Relaxed structures: Pmc21 ScAlN2(010) [wurtzite (10-10)] on Pna21 ZnSiN2(010)

3 cells of ScAlN2(010) on 2 of ZnSiN2(010), with [001] along [001]; the film is strained by +4.9% and +1.7% in the plane and −3.3% along its normal. The learned potential PET-MAD placed the film on the substrate, for up to three pairs of terminations. DFT then relaxed up to 6 Å on each side of the interface, with the rest of the substrate held and the rest of the film rigid, and the same atoms of each slab alone.

The interface (24 Al, 96 N, 24 Sc, 24 Si and 24 Zn atoms), relaxed in r2SCAN+rVV10:
192
Lattice="5.0186 0 0 0 10.4577 0 0 0 53.76" pbc="T T F"
N 0.751 2.886 6.905
N 0.751 8.115 6.905
Zn 4.914 4.562 7.217
Zn 4.914 9.791 7.217
N 3.003 4.673 7.289
N 3.003 9.901 7.289
Si 2.286 3.154 7.389
Si 2.286 8.383 7.389
N 3.003 2.047 8.476
N 3.003 7.276 8.476
Si 2.498 0.385 8.647
Zn 5.012 2.131 8.583
Si 2.498 5.614 8.647
Zn 5.012 7.36 8.583
N 0.764 0.284 8.821
N 0.764 5.513 8.821
N 3.273 4.958 10.069
N 3.273 10.187 10.069
Si 5.015 4.846 10.231
Si 5.015 10.075 10.231
Zn 2.506 3.071 10.258
Zn 2.506 8.3 10.258
N 0.473 3.169 10.378
N 0.473 8.397 10.378
N 0.478 0.561 11.621
N 0.478 5.79 11.621
Zn 2.509 0.439 11.796
Si 0 2.233 11.778
Zn 2.509 5.668 11.796
Si 0 7.462 11.778
N 3.28 2.323 11.944
N 3.28 7.552 11.944
N 0.771 2.906 13.179
N 0.771 8.134 13.179
Si 2.506 2.994 13.343
Zn 0 4.792 13.339
Si 2.506 8.223 13.343
Zn 0 10.021 13.339
N 2.985 4.665 13.51
N 2.985 9.894 13.51
N 2.985 2.051 14.735
N 2.985 7.28 14.735
Si 2.506 0.38 14.903
Zn 0 2.178 14.907
Si 2.506 5.609 14.903
Zn 0 7.407 14.907
N 0.771 0.291 15.067
N 0.771 5.52 15.067
N 3.28 4.938 16.301
N 3.28 10.166 16.301
Zn 2.51 3.051 16.461
Si 5.015 4.849 16.465
Zn 2.51 8.28 16.461
Si 5.015 10.078 16.465
N 0.476 3.178 16.632
N 0.476 8.407 16.632
N 0.476 0.563 17.858
N 0.476 5.792 17.858
Zn 2.51 0.436 18.029
Si 5.015 2.235 18.025
Zn 2.51 5.665 18.029
Si 5.015 7.463 18.025
N 3.28 2.323 18.189
N 3.28 7.552 18.189
N 0.769 2.9 19.44
N 0.765 8.124 19.437
Si 2.507 3 19.586
Zn 0.013 4.787 19.592
Si 2.503 8.22 19.579
Zn 0.002 10.019 19.568
N 2.999 4.667 19.727
N 2.986 9.897 19.714
N 2.994 2.091 20.997
N 2.992 7.269 20.966
Si 2.505 0.417 21.07
Si 2.518 5.589 21.112
Zn 0.018 7.372 21.195
N 0.772 0.329 21.262
Zn 0.015 2.237 21.251
N 0.789 5.453 21.337
N 3.295 10.171 22.437
N 3.31 4.931 22.53
Zn 2.498 8.362 22.641
Si 0.003 10.087 22.661
Zn 2.494 3.099 22.808
Si 0.025 4.88 22.831
N 0.491 8.449 22.877
N 0.48 3.206 23.141
Zn 2.395 6.082 23.797
Zn 2.378 0.575 23.902
N 0.462 0.492 24.058
N 0.509 5.969 24.074
Si 4.934 2.08 24.448
N 3.219 2.232 24.444
Si 4.986 7.611 24.357
N 3.259 7.675 24.367
N 0.457 8.297 25.943
Sc 2.594 8.533 26.145
N 0.387 2.021 26.185
Sc 2.547 1.897 26.361
Sc 2.447 5.24 26.44
Al 4.989 0.086 26.866
N 0.529 5.207 26.854
N 3.133 10.424 27.008
Al 4.992 6.907 27.249
Al 4.972 3.552 27.311
N 3.109 6.979 27.344
N 3.105 3.536 27.383
N 0.628 10.45 28.617
Al 2.506 10.429 28.851
N 0.588 7.088 29.02
N 0.585 3.384 29.074
Al 2.462 3.466 29.11
Al 2.467 7.024 29.073
N 2.911 1.657 29.822
N 2.913 8.791 29.837
Sc 0.07 1.639 29.884
Sc 0.076 5.245 29.869
N 2.89 5.247 29.879
Sc 0.066 8.811 29.872
Sc 2.576 1.744 31.943
Sc 2.576 5.23 31.943
Sc 2.576 8.716 31.943
N 0.393 1.747 31.979
N 0.393 5.232 31.979
N 0.393 8.718 31.979
Al 4.997 3.484 32.836
Al 4.997 6.97 32.836
Al 4.997 10.456 32.836
N 3.115 0 32.935
N 3.115 3.486 32.935
N 3.115 6.972 32.935
N 0.606 0.002 34.598
N 0.606 3.487 34.598
N 0.606 6.973 34.598
Al 2.489 3.483 34.698
Al 2.489 6.969 34.698
Al 2.489 10.455 34.698
Sc 0.069 1.744 35.592
N 2.901 1.748 35.556
Sc 0.069 5.23 35.592
N 2.901 5.234 35.556
Sc 0.069 8.716 35.592
N 2.901 8.72 35.556
N 0.393 1.747 37.699
Sc 2.576 1.744 37.663
N 0.393 5.232 37.699
Sc 2.576 5.23 37.663
N 0.393 8.718 37.699
Sc 2.576 8.716 37.663
Al 4.997 3.484 38.556
Al 4.997 6.97 38.556
Al 4.997 10.456 38.556
N 3.115 0 38.655
N 3.115 3.486 38.655
N 3.115 6.972 38.655
N 0.606 0.002 40.318
N 0.606 3.487 40.318
N 0.606 6.973 40.318
Al 2.489 3.483 40.418
Al 2.489 6.969 40.418
Al 2.489 10.455 40.418
Sc 0.069 1.744 41.312
N 2.901 1.748 41.276
Sc 0.069 5.23 41.312
N 2.901 5.234 41.276
Sc 0.069 8.716 41.312
N 2.901 8.72 41.276
N 0.398 1.746 43.417
Sc 2.581 1.748 43.378
N 0.398 5.232 43.417
Sc 2.581 5.234 43.378
N 0.398 8.718 43.417
Sc 2.581 8.72 43.378
Al 4.998 0.004 44.236
Al 4.998 3.49 44.236
Al 4.998 6.976 44.236
N 3.124 0.005 44.331
N 3.124 3.49 44.331
N 3.124 6.976 44.331
N 0.618 0.003 46.019
N 0.618 3.489 46.019
N 0.618 6.975 46.019
Al 2.538 0.003 46.138
Al 2.538 3.489 46.138
Al 2.538 6.975 46.138
Sc 0.01 1.747 46.886
N 2.998 1.745 46.875
Sc 0.01 5.233 46.886
N 2.998 5.231 46.875
Sc 0.01 8.719 46.886
N 2.998 8.717 46.875

The strained slab of Pmc21 ScAlN2(010) [wurtzite (10-10)] alone (24 Al, 48 N and 24 Sc atoms), relaxed in r2SCAN+rVV10:
96
Lattice="5.0186 0 0 0 10.4577 0 0 0 33.6" pbc="T T F"
Sc 2.52 1.731 6.511
Sc 2.52 5.217 6.512
Sc 2.52 8.703 6.511
N 0.49 1.731 6.552
N 0.489 5.217 6.552
N 0.489 8.703 6.552
Al 0.017 3.474 7.288
Al 0.017 6.96 7.288
Al 0.017 10.446 7.288
N 3.112 3.474 7.396
N 3.112 6.96 7.396
N 3.112 10.446 7.396
N 0.599 3.474 9.096
N 0.599 6.96 9.096
N 0.599 10.446 9.096
Al 2.475 3.474 9.185
Al 2.475 6.96 9.185
Al 2.475 10.446 9.185
N 2.905 1.731 10.012
N 2.905 5.217 10.012
N 2.905 8.703 10.012
Sc 0.067 1.731 10.052
Sc 0.067 5.217 10.052
Sc 0.067 8.703 10.052
Sc 2.574 1.73 12.116
Sc 2.574 5.215 12.116
Sc 2.574 8.701 12.116
N 0.391 1.732 12.153
N 0.391 5.218 12.153
N 0.391 8.704 12.153
Al 4.995 3.469 13.009
Al 4.995 6.955 13.009
Al 4.995 10.441 13.009
N 3.113 3.471 13.109
N 3.113 6.957 13.109
N 3.113 10.443 13.109
N 0.603 3.473 14.772
N 0.603 6.959 14.772
N 0.603 10.445 14.772
Al 2.487 3.469 14.872
Al 2.487 6.955 14.872
Al 2.487 10.44 14.872
N 2.899 1.734 15.729
N 2.899 5.219 15.729
N 2.899 8.705 15.729
Sc 0.066 1.73 15.765
Sc 0.066 5.215 15.765
Sc 0.066 8.701 15.765
Sc 2.574 1.73 17.836
Sc 2.574 5.215 17.836
Sc 2.574 8.701 17.836
N 0.391 1.732 17.873
N 0.391 5.218 17.873
N 0.391 8.704 17.873
Al 4.995 3.469 18.729
Al 4.995 6.955 18.729
Al 4.995 10.441 18.729
N 3.113 3.471 18.829
N 3.113 6.957 18.829
N 3.113 10.443 18.829
N 0.603 3.473 20.492
N 0.603 6.959 20.492
N 0.603 10.445 20.492
Al 2.487 3.469 20.592
Al 2.487 6.955 20.592
Al 2.487 10.44 20.592
N 2.899 1.734 21.449
N 2.899 5.219 21.449
N 2.899 8.705 21.449
Sc 0.066 1.73 21.485
Sc 0.066 5.215 21.485
Sc 0.066 8.701 21.485
N 0.395 1.732 23.591
Sc 2.578 1.733 23.552
N 0.395 5.218 23.591
Sc 2.578 5.219 23.552
N 0.395 8.703 23.591
Sc 2.578 8.705 23.552
Al 4.995 3.475 24.409
Al 4.995 6.961 24.409
Al 4.995 10.447 24.409
N 3.121 3.476 24.504
N 3.121 6.962 24.504
N 3.121 10.447 24.504
N 0.615 3.474 26.192
N 0.615 6.96 26.192
N 0.615 10.446 26.192
Al 2.535 3.474 26.312
Al 2.535 6.96 26.312
Al 2.535 10.446 26.312
N 2.996 1.73 27.048
N 2.996 5.216 27.048
N 2.996 8.702 27.048
Sc 0.007 1.732 27.06
Sc 0.007 5.218 27.06
Sc 0.007 8.704 27.06

The interface (24 Al, 96 N, 24 Sc, 24 Si and 24 Zn atoms), relaxed in r2SCAN+rVV10:
192
Lattice="5.0186 0 0 0 10.4577 0 0 0 53.76" pbc="T T F"
N 3.021 2.119 7.024
N 3.021 7.348 7.024
Zn 4.898 2.077 7.317
Zn 4.898 7.306 7.317
N 0.799 0.33 7.423
N 0.799 5.558 7.423
Si 2.425 0.675 7.531
Si 2.425 5.904 7.531
N 3.295 4.924 8.615
N 3.295 10.153 8.615
Zn 2.499 3.094 8.707
Zn 2.499 8.322 8.707
Si 0.018 4.845 8.779
Si 0.018 10.074 8.779
N 0.479 3.181 8.954
N 0.479 8.41 8.954
N 0.472 0.561 10.195
N 0.472 5.79 10.195
Zn 2.509 0.447 10.395
Si 5.011 2.239 10.352
Zn 2.509 5.676 10.395
Si 5.011 7.468 10.352
N 3.272 2.33 10.499
N 3.272 7.559 10.499
N 0.766 2.91 11.75
N 0.766 8.138 11.75
Si 2.505 2.994 11.904
Zn 0 4.793 11.911
Si 2.505 8.223 11.904
Zn 0 10.021 11.911
N 2.985 4.665 12.075
N 2.985 9.894 12.075
N 2.985 2.051 13.3
N 2.985 7.28 13.3
Si 2.506 0.38 13.467
Zn 0 2.178 13.472
Si 2.506 5.609 13.467
Zn 0 7.407 13.472
N 0.771 0.291 13.632
N 0.771 5.52 13.632
N 3.28 4.938 14.866
N 3.28 10.166 14.866
Zn 2.51 3.051 15.026
Si 5.015 4.849 15.03
Zn 2.51 8.28 15.026
Si 5.015 10.078 15.03
N 0.476 3.178 15.197
N 0.476 8.407 15.197
N 0.476 0.563 16.422
N 0.476 5.792 16.422
Zn 2.51 0.436 16.594
Si 5.015 2.235 16.59
Zn 2.51 5.665 16.594
Si 5.015 7.463 16.59
N 3.28 2.323 16.754
N 3.28 7.552 16.754
N 0.771 2.906 17.988
N 0.771 8.134 17.988
Zn 0 4.792 18.148
Zn 0 10.021 18.148
Si 2.506 2.994 18.152
Si 2.506 8.223 18.152
N 2.985 4.665 18.319
N 2.985 9.894 18.319
N 2.984 2.055 19.549
N 2.984 7.278 19.548
Si 2.507 0.383 19.712
Zn 5.015 2.181 19.713
Si 2.509 5.603 19.719
Zn 5.016 7.398 19.704
N 0.77 0.298 19.863
N 0.77 5.513 19.868
N 3.28 4.923 21.115
N 3.271 10.172 21.111
Si 5.005 10.081 21.243
Zn 2.512 3.036 21.299
Si 5.016 4.82 21.253
Zn 2.515 8.282 21.28
N 0.473 3.152 21.439
N 0.475 8.407 21.422
N 0.506 5.767 22.635
N 0.456 0.563 22.661
Si 0.009 7.419 22.791
Zn 2.463 0.45 22.888
Si 5.012 2.246 22.87
Zn 2.522 5.635 22.893
N 3.283 2.325 23.046
N 3.304 7.502 22.978
Zn 4.698 9.849 24.061
N 0.785 2.973 24.223
N 0.779 8.074 24.198
Zn 4.926 4.773 24.272
Si 2.562 3.083 24.438
Si 2.55 8.182 24.388
N 2.85 9.852 24.515
N 2.971 4.758 24.624
N 2.884 7.329 25.929
N 2.727 2.479 25.996
Sc 0.683 7.092 26.105
Sc 1.281 10.369 26.271
Sc 0.78 3.137 26.406
Al 3.246 5.404 26.483
N 0.092 5.181 26.713
N 0.27 8.651 27.213
N 0.238 1.459 27.266
Al 3.433 1.468 27.311
Al 3.434 8.587 27.294
N 2.796 10.253 27.363
N 2.621 5.106 28.266
Al 0.776 5.139 28.64
Al 0.873 1.578 29.001
N 2.743 1.762 29.042
N 2.751 8.336 29.021
Al 0.881 8.529 28.965
N 0.392 3.458 29.608
Sc 3.215 3.513 29.71
N 0.381 6.724 29.662
Sc 3.222 10.277 29.698
Sc 3.23 6.624 29.753
N 0.434 10.278 29.754
Sc 0.721 3.337 31.796
N 2.904 3.339 31.832
Sc 0.721 6.822 31.796
N 2.904 6.825 31.832
Sc 0.721 10.308 31.796
N 2.904 10.311 31.832
Al 3.319 1.591 32.689
Al 3.319 5.076 32.689
Al 3.319 8.562 32.689
N 0.182 1.593 32.788
N 0.182 5.079 32.788
N 0.182 8.565 32.788
N 2.691 1.594 34.451
N 2.691 5.08 34.451
N 2.691 8.566 34.451
Al 0.808 1.59 34.551
Al 0.808 5.076 34.551
Al 0.808 8.562 34.551
N 0.396 3.341 35.409
Sc 3.229 3.337 35.445
N 0.396 6.827 35.409
Sc 3.229 6.823 35.445
N 0.396 10.312 35.409
Sc 3.229 10.308 35.445
Sc 0.721 3.337 37.516
Sc 0.721 6.822 37.516
Sc 0.721 10.308 37.516
N 2.904 3.339 37.552
N 2.904 6.825 37.552
N 2.904 10.311 37.552
Al 3.319 1.591 38.409
Al 3.319 5.076 38.409
Al 3.319 8.562 38.409
N 0.182 1.593 38.508
N 0.182 5.079 38.508
N 0.182 8.565 38.508
N 2.691 1.594 40.171
N 2.691 5.08 40.171
N 2.691 8.566 40.171
Al 0.808 1.59 40.271
Al 0.808 5.076 40.271
Al 0.808 8.562 40.271
N 0.396 3.341 41.129
N 0.396 6.827 41.129
N 0.396 10.312 41.129
Sc 3.229 3.337 41.165
Sc 3.229 6.823 41.165
Sc 3.229 10.308 41.165
Sc 0.717 3.34 43.231
Sc 0.717 6.826 43.231
Sc 0.717 10.312 43.231
N 2.9 3.339 43.27
N 2.9 6.824 43.27
N 2.9 10.31 43.27
Al 3.318 1.597 44.089
Al 3.318 5.082 44.089
Al 3.318 8.568 44.089
N 0.174 1.597 44.184
N 0.174 5.083 44.184
N 0.174 8.569 44.184
N 2.68 1.595 45.872
N 2.68 5.081 45.872
N 2.68 8.567 45.872
Al 0.759 1.595 45.991
Al 0.759 5.081 45.991
Al 0.759 8.567 45.991
N 0.299 3.338 46.728
Sc 3.287 3.339 46.739
N 0.299 6.823 46.728
Sc 3.287 6.825 46.739
N 0.299 10.309 46.728
Sc 3.287 10.311 46.739
